Relaxed structures: FrHO

In FrHO, every Fr atom was replaced by K or Cs. Each began in the structure of FrHO, and the atoms and the lattice relaxed within its symmetry.

FrHO (Cmc21), relaxed in r2SCAN (our DFT code):
{"group": "Cmc2_1", "cell": {"a": 4.407, "b": 11.754, "c": 4.619}, "sites": [["Fr", "4a", 0, 0.1385, 0.4903], ["H", "4a", 0, 0.4641, 0.3742], ["O", "4a", 0, 0.4084, 0.5292]]}

FrHO (Cmc21), relaxed in PBEsol+SOC (our DFT code):
{"group": "Cmc2_1", "cell": {"a": 4.36, "b": 11.521, "c": 4.447}, "sites": [["Fr", "4a", 0, 0.1395, 0.4946], ["H", "4a", 0, 0.4712, 0.3635], ["O", "4a", 0, 0.4163, 0.5357]]}

FrHO (Cmc21), relaxed in r2SCAN+D3(BJ)+SOC (our DFT code):
{"group": "Cmc2_1", "cell": {"a": 4.383, "b": 11.678, "c": 4.559}, "sites": [["Fr", "4a", 0, 0.1392, 0.4916], ["H", "4a", 0, 0.4658, 0.3723], ["O", "4a", 0, 0.4099, 0.5299]]}

KHO (Cmc21), relaxed in r2SCAN (our DFT code):
{"group": "Cmc2_1", "cell": {"a": 3.922, "b": 10.475, "c": 3.967}, "sites": [["H", "4a", 0, 0.4659, 0.3671], ["K", "4a", 0, 0.1398, 0.5029], ["O", "4a", 0, 0.3945, 0.5238]]}

KHO (Cmc21), relaxed in PBEsol (VASP):
{"group": "Cmc2_1", "cell": {"a": 3.925, "b": 10.214, "c": 3.939}, "sites": [["H", "4a", 0, 0.4719, 0.355], ["K", "4a", 0, 0.1394, 0.5079], ["O", "4a", 0, 0.4012, 0.5309]]}

KHO (Cmc21), relaxed in PBEsol+SOC (our DFT code):
{"group": "Cmc2_1", "cell": {"a": 3.921, "b": 10.239, "c": 3.937}, "sites": [["H", "4a", 0, 0.4709, 0.3573], ["K", "4a", 0, 0.1394, 0.5065], ["O", "4a", 0, 0.3999, 0.5301]]}

KHO (Cmc21), relaxed in r2SCAN+D3(BJ)+SOC (our DFT code):
{"group": "Cmc2_1", "cell": {"a": 3.89, "b": 10.356, "c": 3.944}, "sites": [["H", "4a", 0, 0.4671, 0.3643], ["K", "4a", 0, 0.1395, 0.5052], ["O", "4a", 0, 0.3955, 0.5244]]}

CsHO (Cmc21), relaxed in PBEsol (VASP) (doubtful: two programs disagree under PBEsol):
{"group": "Cmc2_1", "cell": {"a": 4.305, "b": 11.104, "c": 4.386}, "sites": [["Cs", "4a", 0, 0.1388, 0.4996], ["H", "4a", 0, 0.4718, 0.3597], ["O", "4a", 0, 0.4143, 0.5346]]}

CsHO (Cmc21), relaxed in PBEsol+SOC (our DFT code):
{"group": "Cmc2_1", "cell": {"a": 4.3, "b": 11.113, "c": 4.39}, "sites": [["Cs", "4a", 0, 0.1386, 0.4981], ["H", "4a", 0, 0.4709, 0.3617], ["O", "4a", 0, 0.4131, 0.534]]}

CsHO (Cmc21), relaxed in r2SCAN+D3(BJ)+SOC (our DFT code):
{"group": "Cmc2_1", "cell": {"a": 4.306, "b": 11.331, "c": 4.458}, "sites": [["Cs", "4a", 0, 0.1388, 0.4965], ["H", "4a", 0, 0.4665, 0.3696], ["O", "4a", 0, 0.4075, 0.5277]]}

CsHO (Cmc21), held on the lattice of FrHO, relaxed in r2SCAN (our DFT code):
{"group": "Cmc2_1", "cell": {"a": 4.416, "b": 11.789, "c": 4.603}, "sites": [["Cs", "4a", 0, 0.1382, 0.4851], ["H", "4a", 0, 0.4595, 0.3834], ["O", "4a", 0, 0.3989, 0.5254]]}

CsHO (Cmc21), held on the lattice of FrHO, relaxed in PBEsol (VASP):
{"group": "Cmc2_1", "cell": {"a": 4.36, "b": 11.504, "c": 4.444}, "sites": [["Cs", "4a", 0, 0.137, 0.4916], ["H", "4a", 0, 0.4684, 0.3663], ["O", "4a", 0, 0.4122, 0.5359]]}

CsHO (Cmc21), held on the lattice of FrHO, relaxed in PBEsol+SOC (our DFT code):
{"group": "Cmc2_1", "cell": {"a": 4.359, "b": 11.492, "c": 4.464}, "sites": [["Cs", "4a", 0, 0.1372, 0.488], ["H", "4a", 0, 0.4673, 0.3697], ["O", "4a", 0, 0.4104, 0.5361]]}

CsHO (Cmc21), held on the lattice of FrHO, relaxed in r2SCAN+D3(BJ)+SOC (our DFT code):
{"group": "Cmc2_1", "cell": {"a": 4.389, "b": 11.712, "c": 4.547}, "sites": [["Cs", "4a", 0, 0.1385, 0.4884], ["H", "4a", 0, 0.4616, 0.3795], ["O", "4a", 0, 0.4015, 0.5259]]}
